Relaxed structures from a DFT study of Zn on Si's site next to interstitial H in Si (Fd-3m)

They can include metastable forms and reference structures, such as a clean host or a free molecule. Learned potentials proposed many of the starting structures, and made any amorphous part.

A periodic cell (HSi215Zn, net moment 1 μB), relaxed in HSE06:
217
Lattice="16.3327 0 0 0 0 16.3327 0 -16.3327 0" pbc="T T T"
Si 0.687 -15.654 0.681
Si 6.147 -15.651 0.699
Si 11.57 -15.658 0.679
Si 3.411 -12.929 0.684
Si 8.852 -12.931 0.673
Si 14.301 -12.937 0.673
Si 0.692 -10.195 0.692
Si 6.13 -10.209 0.677
Si 11.574 -10.213 0.674
Si 3.408 -7.485 0.683
Si 8.85 -7.488 0.678
Si 14.293 -7.491 0.676
Si 0.682 -4.784 0.699
Si 6.127 -4.763 0.683
Si 11.572 -4.767 0.678
Si 3.407 -2.046 0.682
Si 8.85 -2.044 0.682
Si 14.291 -2.045 0.684
Si 4.772 -14.29 2.045
Si 10.211 -14.291 2.035
Si 15.658 -14.294 2.041
Si 2.049 -11.567 2.044
Si 7.492 -11.57 2.036
Si 12.935 -11.573 2.032
Si 10.212 -8.85 2.037
Si 4.769 -8.848 2.039
Si 15.655 -8.841 2.046
Si 7.488 -6.126 2.04
Si 12.932 -6.129 2.037
Si 4.765 -3.404 2.045
Si 10.21 -3.407 2.04
Si 15.654 -3.407 2.043
Si 2.047 -0.683 2.042
Si 7.495 -0.684 2.049
Si 12.93 -0.684 2.042
Si 2.046 -6.132 2.052
Si 3.406 -15.652 3.402
Si 8.849 -15.651 3.395
Si 14.291 -15.653 3.399
Si 0.684 -12.929 3.4
Si 6.131 -12.927 3.401
Si 11.572 -12.93 3.393
Si 3.408 -10.204 3.402
Si 8.85 -10.208 3.399
Si 14.293 -10.211 3.395
Si 0.683 -7.481 3.406
Si 6.127 -7.485 3.402
Si 11.571 -7.488 3.398
Si 3.403 -4.762 3.408
Si 8.847 -4.765 3.401
Si 14.291 -4.768 3.399
Si 0.682 -2.043 3.401
Si 6.124 -2.041 3.404
Si 11.567 -2.045 3.401
Si 10.192 -0.685 4.749
Si 2.046 -14.288 4.76
Si 7.495 -14.288 4.757
Si 12.928 -14.291 4.755
Si 4.77 -11.566 4.76
Si 10.212 -11.569 4.758
Si 15.654 -11.567 4.758
Si 2.046 -8.835 4.755
Si 7.488 -8.847 4.76
Si 12.932 -8.85 4.757
Si 4.765 -6.122 4.764
Si 10.208 -6.127 4.76
Si 15.652 -6.123 4.764
Si 2.042 -3.397 4.768
Si 7.482 -3.405 4.762
Si 12.929 -3.409 4.758
Si 4.765 -0.677 4.766
Si 15.652 -0.681 4.759
Si 0.68 -15.649 6.117
Si 6.134 -15.647 6.116
Si 11.539 -15.648 6.093
Si 3.407 -12.925 6.119
Si 8.85 -12.926 6.12
Si 14.29 -12.929 6.117
Si 0.682 -10.188 6.103
Si 6.127 -10.204 6.123
Si 11.572 -10.209 6.12
Si 3.403 -7.479 6.125
Si 8.847 -7.485 6.122
Si 14.291 -7.488 6.119
Si 0.68 -4.762 6.125
Si 6.121 -4.76 6.126
Si 11.566 -4.766 6.121
Si 3.401 -2.033 6.132
Si 8.838 -2.042 6.123
Si 14.288 -2.044 6.115
Si 12.879 -0.691 7.432
Si 4.777 -14.286 7.474
Si 10.205 -14.29 7.482
Si 15.654 -14.288 7.475
Si 7.49 -11.565 7.481
Si 12.932 -11.569 7.482
Si 2.042 -11.54 7.452
Si 4.765 -8.842 7.483
Si 10.21 -8.847 7.48
Si 15.654 -8.844 7.479
Si 2.042 -6.119 7.489
Si 7.482 -6.124 7.482
Si 12.929 -6.128 7.478
Si 4.761 -3.396 7.49
Si 10.197 -3.408 7.479
Si 15.651 -3.401 7.486
Si 2.048 -0.655 7.491
Si 7.48 -0.679 7.487
Si 8.844 -15.651 8.844
Si 14.217 -15.651 8.764
Si 3.411 -15.621 8.846
Si 0.686 -12.889 8.801
Si 6.131 -12.923 8.843
Si 11.568 -12.928 8.843
Si 3.407 -10.205 8.841
Si 8.85 -10.205 8.842
Si 14.291 -10.203 8.841
Si 0.682 -7.485 8.844
Si 6.124 -7.483 8.846
Si 11.567 -7.485 8.842
Si 8.838 -4.764 8.845
Si 14.288 -4.772 8.842
Si 0.704 -2.046 8.841
Si 11.555 -2.049 8.837
Si 3.401 -4.755 8.854
Si 6.113 -2.031 8.855
Si 2.083 -14.173 10.139
Si 15.435 -0.831 10.055
Si 7.485 -14.29 10.206
Si 12.923 -14.299 10.201
Si 10.207 -11.569 10.204
Si 15.661 -11.559 10.194
Si 4.798 -11.535 10.205
Si 2.047 -8.845 10.204
Si 7.495 -8.838 10.203
Si 12.93 -8.845 10.203
Si 4.765 -6.121 10.209
Si 10.192 -6.138 10.201
Si 15.652 -6.128 10.206
Si 12.879 -3.455 10.196
Si 2.048 -3.396 10.232
Si 7.48 -3.4 10.208
Si 4.747 -0.668 10.219
Si 10.202 -0.685 10.202
H 15.954 -16.171 11.048
Si 3.441 -12.893 11.541
Si 14.302 -12.931 11.546
Si 11.563 -15.657 11.563
Si 6.124 -15.649 11.571
Si 8.847 -12.93 11.566
Si 0.687 -10.205 11.566
Si 6.147 -10.188 11.568
Si 11.57 -10.208 11.562
Si 3.406 -7.485 11.568
Si 8.849 -7.492 11.568
Si 14.291 -7.488 11.567
Si 0.68 -4.77 11.57
Si 6.134 -4.771 11.572
Si 11.539 -4.794 11.571
Si 14.217 -2.122 11.568
Si 3.412 -2.042 11.599
Si 8.844 -2.043 11.569
Zn 1.035 -15.449 11.772
Si 4.752 -14.294 12.925
Si 10.207 -14.294 12.926
Si 2.062 -11.56 12.918
Si 7.487 -11.571 12.928
Si 12.933 -11.57 12.921
Si 10.211 -8.852 12.928
Si 4.772 -8.842 12.929
Si 15.658 -8.846 12.926
Si 2.046 -6.126 12.931
Si 7.495 -6.13 12.931
Si 12.928 -6.131 12.929
Si 4.778 -3.413 12.934
Si 10.205 -3.405 12.929
Si 15.654 -3.411 12.932
Si 7.485 -0.681 12.93
Si 12.924 -0.686 12.92
Si 15.607 -14.199 13.02
Si 2.083 -0.748 13.046
Si 3.441 -15.679 14.327
Si 8.847 -15.654 14.289
Si 14.303 -15.673 14.288
Si 0.716 -12.904 14.316
Si 6.121 -12.936 14.284
Si 11.579 -12.938 14.281
Si 3.411 -10.203 14.29
Si 8.852 -10.214 14.288
Si 14.301 -10.214 14.283
Si 0.684 -7.487 14.291
Si 6.131 -7.486 14.293
Si 11.572 -7.494 14.29
Si 3.407 -4.768 14.295
Si 8.85 -4.767 14.294
Si 14.29 -4.77 14.29
Si 0.686 -2.085 14.331
Si 6.131 -2.044 14.296
Si 11.568 -2.044 14.291
Si 7.487 -14.291 15.649
Si 12.934 -14.299 15.649
Si 4.768 -11.57 15.65
Si 10.216 -11.574 15.646
Si 7.492 -8.851 15.65
Si 12.935 -8.854 15.647
Si 2.062 -14.302 15.659
Si 15.661 -11.552 15.668
Si 2.049 -8.843 15.652
Si 4.77 -6.126 15.654
Si 10.212 -6.129 15.651
Si 15.654 -6.129 15.653
Si 2.042 -3.435 15.68
Si 7.491 -3.406 15.654
Si 12.932 -3.405 15.651
Si 4.798 -0.682 15.685
Si 10.207 -0.683 15.651
Si 15.662 -0.693 15.66

A periodic cell (HSi215Zn, charge -1), relaxed in HSE06:
217
Lattice="16.3327 0 0 0 0 16.3327 0 -16.3327 0" pbc="T T T"
Si 0.679 -15.653 0.676
Si 6.13 -15.652 0.688
Si 11.568 -15.65 0.68
Si 3.402 -12.934 0.681
Si 8.848 -12.929 0.679
Si 14.289 -12.93 0.68
Si 0.681 -10.203 0.686
Si 6.125 -10.209 0.68
Si 11.569 -10.209 0.678
Si 3.403 -7.484 0.681
Si 8.848 -7.486 0.68
Si 14.29 -7.49 0.681
Si 0.681 -4.763 0.678
Si 6.125 -4.764 0.68
Si 11.57 -4.763 0.678
Si 3.403 -2.042 0.679
Si 8.831 -2.042 0.696
Si 14.291 -2.04 0.676
Si 4.762 -14.292 2.044
Si 10.207 -14.29 2.041
Si 15.652 -14.292 2.039
Si 2.042 -11.572 2.041
Si 7.486 -11.57 2.042
Si 12.928 -11.569 2.04
Si 4.764 -8.848 2.041
Si 10.208 -8.848 2.041
Si 15.65 -8.848 2.035
Si 2.041 -6.123 2.04
Si 7.486 -6.125 2.041
Si 12.927 -6.126 2.039
Si 4.764 -3.403 2.04
Si 10.208 -3.404 2.041
Si 15.651 -3.403 2.038
Si 2.041 -0.68 2.039
Si 12.929 -0.681 2.039
Si 7.476 -0.681 2.052
Si 3.399 -15.652 3.405
Si 8.839 -15.652 3.397
Si 14.288 -15.651 3.401
Si 0.678 -12.929 3.402
Si 6.124 -12.932 3.404
Si 11.567 -12.93 3.402
Si 3.404 -10.213 3.401
Si 8.847 -10.209 3.403
Si 14.288 -10.199 3.393
Si 0.683 -7.501 3.388
Si 6.126 -7.487 3.402
Si 11.568 -7.485 3.403
Si 3.405 -4.763 3.401
Si 8.848 -4.764 3.403
Si 14.29 -4.766 3.398
Si 0.679 -2.042 3.4
Si 6.119 -2.043 3.408
Si 11.567 -2.042 3.401
Si 15.648 -11.553 4.747
Si 15.648 -6.155 4.735
Si 10.195 -0.679 4.75
Si 2.036 -14.293 4.768
Si 7.483 -14.292 4.765
Si 12.928 -14.289 4.763
Si 4.762 -11.573 4.765
Si 10.206 -11.571 4.765
Si 2.043 -8.852 4.761
Si 7.486 -8.848 4.764
Si 12.926 -8.847 4.763
Si 4.765 -6.126 4.763
Si 10.209 -6.123 4.765
Si 2.041 -3.404 4.76
Si 7.487 -3.403 4.764
Si 12.932 -3.402 4.763
Si 4.761 -0.681 4.766
Si 15.65 -0.682 4.762
Si 6.122 -15.652 6.129
Si 11.554 -15.661 6.105
Si 0.657 -15.638 6.129
Si 3.399 -12.931 6.129
Si 8.847 -12.934 6.126
Si 14.292 -12.905 6.102
Si 0.681 -10.21 6.123
Si 6.126 -10.213 6.123
Si 11.566 -10.207 6.125
Si 3.408 -7.495 6.12
Si 8.847 -7.484 6.124
Si 14.288 -7.489 6.125
Si 0.685 -4.813 6.078
Si 6.126 -4.763 6.122
Si 11.57 -4.761 6.127
Si 3.399 -2.037 6.128
Si 8.848 -2.042 6.125
Si 14.288 -2.037 6.126
Si 15.65 -3.474 7.417
Si 4.76 -14.293 7.491
Si 10.211 -14.292 7.484
Si 15.621 -14.262 7.47
Si 2.035 -11.573 7.492
Si 7.486 -11.572 7.486
Si 12.925 -11.568 7.484
Si 4.767 -8.852 7.485
Si 15.651 -8.85 7.485
Si 10.206 -8.846 7.485
Si 2.047 -6.138 7.48
Si 7.487 -6.123 7.486
Si 12.931 -6.123 7.49
Si 4.767 -3.404 7.486
Si 10.214 -3.396 7.491
Si 2.046 -0.652 7.482
Si 7.488 -0.68 7.487
Si 12.915 -0.662 7.47
Si 0.83 -2.242 8.697
Si 8.851 -15.653 8.848
Si 14.244 -15.603 8.784
Si 6.125 -12.929 8.85
Si 3.404 -10.21 8.847
Si 8.841 -10.203 8.846
Si 14.291 -10.212 8.848
Si 0.681 -7.491 8.846
Si 6.14 -7.501 8.844
Si 11.567 -7.487 8.848
Si 3.449 -4.812 8.842
Si 8.85 -4.763 8.846
Si 6.127 -2.042 8.849
Si 11.582 -2.038 8.849
Si 3.399 -15.638 8.87
Si 0.677 -12.94 8.85
Si 11.547 -12.909 8.854
Si 14.288 -4.76 8.856
H 16.163 -1.756 9.693
Si 2.058 -14.262 10.239
Si 7.488 -14.292 10.208
Si 12.913 -14.274 10.175
Si 4.78 -11.552 10.212
Si 10.193 -11.555 10.208
Si 15.65 -11.575 10.21
Si 2.042 -8.85 10.209
Si 7.493 -8.848 10.21
Si 12.93 -8.848 10.208
Si 4.792 -6.155 10.212
Si 10.2 -6.133 10.211
Si 15.654 -6.127 10.206
Si 2.11 -3.474 10.21
Si 7.489 -3.403 10.209
Si 12.926 -3.4 10.233
Si 4.766 -0.682 10.21
Si 10.216 -0.679 10.209
Zn 15.413 -0.386 10.448
Si 6.126 -15.651 11.572
Si 11.584 -15.653 11.566
Si 0.743 -15.603 11.616
Si 3.425 -12.905 11.568
Si 8.847 -12.93 11.571
Si 14.296 -12.95 11.564
Si 0.68 -10.212 11.57
Si 6.135 -10.199 11.572
Si 11.571 -10.211 11.57
Si 3.402 -7.489 11.572
Si 8.846 -7.49 11.57
Si 14.291 -7.485 11.57
Si 0.671 -4.76 11.572
Si 6.13 -4.766 11.571
Si 11.561 -4.773 11.56
Si 14.244 -2.054 11.617
Si 3.402 -2.037 11.573
Si 8.852 -2.04 11.569
Si 4.764 -14.289 12.933
Si 10.214 -14.297 12.924
Si 15.685 -14.275 12.947
Si 2.043 -11.568 12.935
Si 7.487 -11.569 12.932
Si 12.938 -11.579 12.922
Si 4.764 -8.847 12.934
Si 10.211 -8.848 12.931
Si 15.652 -8.848 12.93
Si 2.037 -6.123 12.929
Si 7.489 -6.126 12.933
Si 12.93 -6.121 12.93
Si 4.764 -3.402 12.928
Si 10.211 -3.403 12.932
Si 15.627 -3.4 12.934
Si 2.057 -0.662 12.945
Si 7.488 -0.681 12.931
Si 12.899 -0.705 12.961
Si 3.422 -15.661 14.306
Si 8.847 -15.65 14.292
Si 14.294 -15.653 14.276
Si 0.674 -12.909 14.313
Si 6.125 -12.93 14.293
Si 11.572 -12.933 14.288
Si 3.403 -10.207 14.294
Si 8.849 -10.209 14.291
Si 14.29 -10.211 14.289
Si 0.68 -7.487 14.293
Si 6.125 -7.485 14.293
Si 11.571 -7.485 14.289
Si 3.4 -4.761 14.29
Si 8.849 -4.763 14.29
Si 14.3 -4.773 14.299
Si 0.678 -2.038 14.278
Si 6.127 -2.042 14.293
Si 11.538 -2.034 14.322
Si 2.043 -14.292 15.649
Si 12.936 -14.297 15.646
Si 10.211 -11.571 15.649
Si 12.93 -8.848 15.649
Si 2.036 -3.396 15.646
Si 12.928 -3.403 15.649
Si 15.651 -0.679 15.644
Si 7.486 -14.29 15.653
Si 4.763 -11.571 15.654
Si 15.652 -11.555 15.667
Si 2.042 -8.846 15.654
Si 7.487 -8.848 15.652
Si 4.762 -6.123 15.651
Si 10.209 -6.125 15.651
Si 15.649 -6.133 15.66
Si 7.487 -3.404 15.653
Si 4.778 -0.679 15.665
Si 10.184 -0.681 15.676

A periodic cell (HSi215Zn, charge -1), relaxed in HSE06:
217
Lattice="16.3327 0 0 0 0 16.3327 0 -16.3327 0" pbc="T T T"
Si 0.682 -15.651 0.673
Si 6.139 -15.652 0.695
Si 11.561 -15.649 0.688
Si 3.397 -12.936 0.674
Si 8.846 -12.929 0.677
Si 14.291 -12.928 0.677
Si 0.681 -10.184 0.704
Si 6.123 -10.211 0.678
Si 11.569 -10.209 0.679
Si 3.404 -7.486 0.681
Si 8.846 -7.486 0.68
Si 14.29 -7.486 0.681
Si 0.683 -4.777 0.694
Si 6.123 -4.762 0.682
Si 11.571 -4.762 0.68
Si 3.402 -2.043 0.677
Si 8.849 -2.042 0.682
Si 14.298 -2.036 0.674
Si 4.765 -14.289 2.041
Si 10.204 -14.29 2.042
Si 15.654 -14.291 2.037
Si 2.044 -11.568 2.041
Si 7.486 -11.569 2.039
Si 12.931 -11.57 2.039
Si 4.765 -8.848 2.04
Si 10.208 -8.848 2.041
Si 2.043 -6.13 2.049
Si 7.485 -6.125 2.041
Si 12.93 -6.125 2.041
Si 4.76 -3.401 2.042
Si 10.21 -3.403 2.042
Si 15.652 -3.403 2.04
Si 2.041 -0.679 2.037
Si 7.491 -0.681 2.047
Si 12.931 -0.681 2.039
Si 15.652 -8.831 2.057
Si 3.402 -15.652 3.401
Si 14.291 -15.651 3.399
Si 8.846 -15.65 3.396
Si 0.68 -12.929 3.401
Si 6.125 -12.928 3.401
Si 11.568 -12.927 3.4
Si 3.404 -10.207 3.402
Si 8.846 -10.208 3.402
Si 14.29 -10.207 3.402
Si 0.681 -7.476 3.413
Si 6.124 -7.485 3.403
Si 11.569 -7.486 3.402
Si 3.402 -4.762 3.405
Si 8.846 -4.763 3.402
Si 14.291 -4.763 3.401
Si 0.681 -2.04 3.401
Si 6.122 -2.041 3.402
Si 11.571 -2.041 3.401
Si 10.194 -0.683 4.749
Si 2.043 -14.288 4.762
Si 7.495 -14.288 4.754
Si 12.928 -14.289 4.759
Si 4.764 -11.567 4.763
Si 10.209 -11.567 4.764
Si 15.652 -11.567 4.762
Si 2.043 -8.839 4.758
Si 7.485 -8.847 4.764
Si 12.93 -8.848 4.764
Si 4.763 -6.123 4.765
Si 10.207 -6.125 4.763
Si 15.651 -6.119 4.769
Si 2.042 -3.399 4.766
Si 7.481 -3.404 4.762
Si 12.931 -3.405 4.762
Si 4.765 -0.678 4.763
Si 15.652 -0.679 4.761
Si 0.68 -15.65 6.123
Si 6.142 -15.648 6.108
Si 11.54 -15.647 6.097
Si 3.405 -12.927 6.124
Si 8.847 -12.926 6.124
Si 14.292 -12.932 6.124
Si 0.683 -10.195 6.111
Si 6.124 -10.206 6.126
Si 11.571 -10.209 6.126
Si 3.402 -7.483 6.126
Si 8.846 -7.486 6.125
Si 14.291 -7.487 6.125
Si 0.68 -4.761 6.127
Si 6.121 -4.762 6.126
Si 11.569 -4.764 6.124
Si 3.401 -2.036 6.129
Si 8.842 -2.043 6.122
Si 14.29 -2.041 6.121
Si 12.882 -0.685 7.44
Si 4.789 -14.292 7.463
Si 10.205 -14.288 7.486
Si 15.657 -14.287 7.487
Si 2.034 -11.554 7.466
Si 7.487 -11.566 7.486
Si 12.933 -11.57 7.488
Si 4.76 -8.846 7.487
Si 10.21 -8.847 7.485
Si 15.652 -8.848 7.486
Si 2.042 -6.122 7.49
Si 7.481 -6.126 7.485
Si 12.931 -6.126 7.483
Si 4.763 -3.399 7.49
Si 10.2 -3.407 7.481
Si 15.657 -3.399 7.489
Si 2.056 -0.657 7.49
Si 7.484 -0.681 7.484
Si 8.844 -15.651 8.846
Si 3.432 -15.621 8.831
Si 14.22 -15.649 8.778
Si 0.7 -12.914 8.831
Si 6.126 -12.925 8.846
Si 3.402 -10.211 8.845
Si 8.848 -10.206 8.846
Si 0.681 -7.488 8.848
Si 6.122 -7.486 8.847
Si 11.571 -7.487 8.847
Si 8.842 -4.767 8.846
Si 14.29 -4.767 8.847
Si 0.709 -2.046 8.842
Si 11.556 -2.047 8.841
Si 11.571 -12.931 8.851
Si 14.298 -10.214 8.852
Si 3.401 -4.759 8.853
Si 6.121 -2.035 8.853
Si 2.091 -14.243 10.145
Si 15.452 -0.831 10.058
Si 7.482 -14.29 10.209
Si 12.934 -14.288 10.217
Si 10.207 -11.567 10.209
Si 15.656 -11.582 10.21
Si 4.785 -11.547 10.215
Si 2.041 -8.851 10.209
Si 7.491 -8.841 10.207
Si 12.931 -8.85 10.207
Si 4.765 -6.125 10.211
Si 10.193 -6.14 10.205
Si 15.652 -6.127 10.21
Si 2.056 -3.398 10.231
Si 7.484 -3.404 10.208
Si 12.881 -3.45 10.203
Si 4.755 -0.677 10.211
Si 10.204 -0.681 10.207
H 15.94 -16.17 11.059
Si 3.42 -12.913 11.536
Si 6.119 -15.65 11.571
Si 11.567 -15.654 11.567
Si 8.846 -12.93 11.569
Si 14.294 -12.926 11.594
Si 0.682 -10.216 11.57
Si 6.139 -10.193 11.569
Si 11.561 -10.2 11.572
Si 3.402 -7.488 11.569
Si 8.846 -7.493 11.571
Si 14.291 -7.489 11.57
Si 0.68 -4.765 11.571
Si 6.142 -4.78 11.573
Si 11.539 -4.792 11.574
Si 3.432 -2.057 11.6
Si 14.219 -2.111 11.571
Si 8.844 -2.042 11.57
Zn 0.975 -15.412 11.809
Si 4.745 -14.296 12.925
Si 10.209 -14.29 12.931
Si 2.041 -11.584 12.928
Si 7.483 -11.571 12.931
Si 12.921 -11.561 12.921
Si 15.654 -8.851 12.93
Si 4.764 -8.847 12.932
Si 10.204 -8.846 12.931
Si 2.043 -6.126 12.933
Si 7.495 -6.134 12.933
Si 12.928 -6.129 12.932
Si 4.789 -3.425 12.929
Si 10.205 -3.402 12.933
Si 15.657 -3.401 12.934
Si 7.482 -0.68 12.931
Si 12.934 -0.671 12.933
Si 15.64 -14.243 12.977
Si 2.092 -0.742 12.978
Si 3.42 -15.685 14.309
Si 8.846 -15.652 14.291
Si 14.294 -15.627 14.295
Si 0.656 -12.899 14.322
Si 6.115 -12.938 14.283
Si 11.573 -12.93 14.291
Si 3.397 -10.214 14.285
Si 8.846 -10.211 14.292
Si 14.291 -10.211 14.293
Si 0.68 -7.488 14.292
Si 6.125 -7.487 14.293
Si 11.568 -7.488 14.294
Si 3.405 -4.764 14.294
Si 8.847 -4.764 14.295
Si 14.292 -4.764 14.289
Si 0.7 -2.057 14.306
Si 6.126 -2.043 14.296
Si 11.571 -2.037 14.29
Si 2.041 -14.293 15.637
Si 4.761 -11.572 15.649
Si 15.656 -0.678 15.639
Si 7.483 -14.29 15.65
Si 12.921 -14.3 15.66
Si 10.21 -11.571 15.65
Si 15.66 -11.538 15.683
Si 2.044 -8.847 15.653
Si 7.486 -8.849 15.652
Si 12.931 -8.849 15.651
Si 4.764 -6.125 15.654
Si 10.209 -6.125 15.654
Si 15.652 -6.126 15.654
Si 2.034 -3.422 15.667
Si 7.487 -3.402 15.655
Si 12.933 -3.4 15.651
Si 4.785 -0.674 15.675
Si 10.207 -0.679 15.654
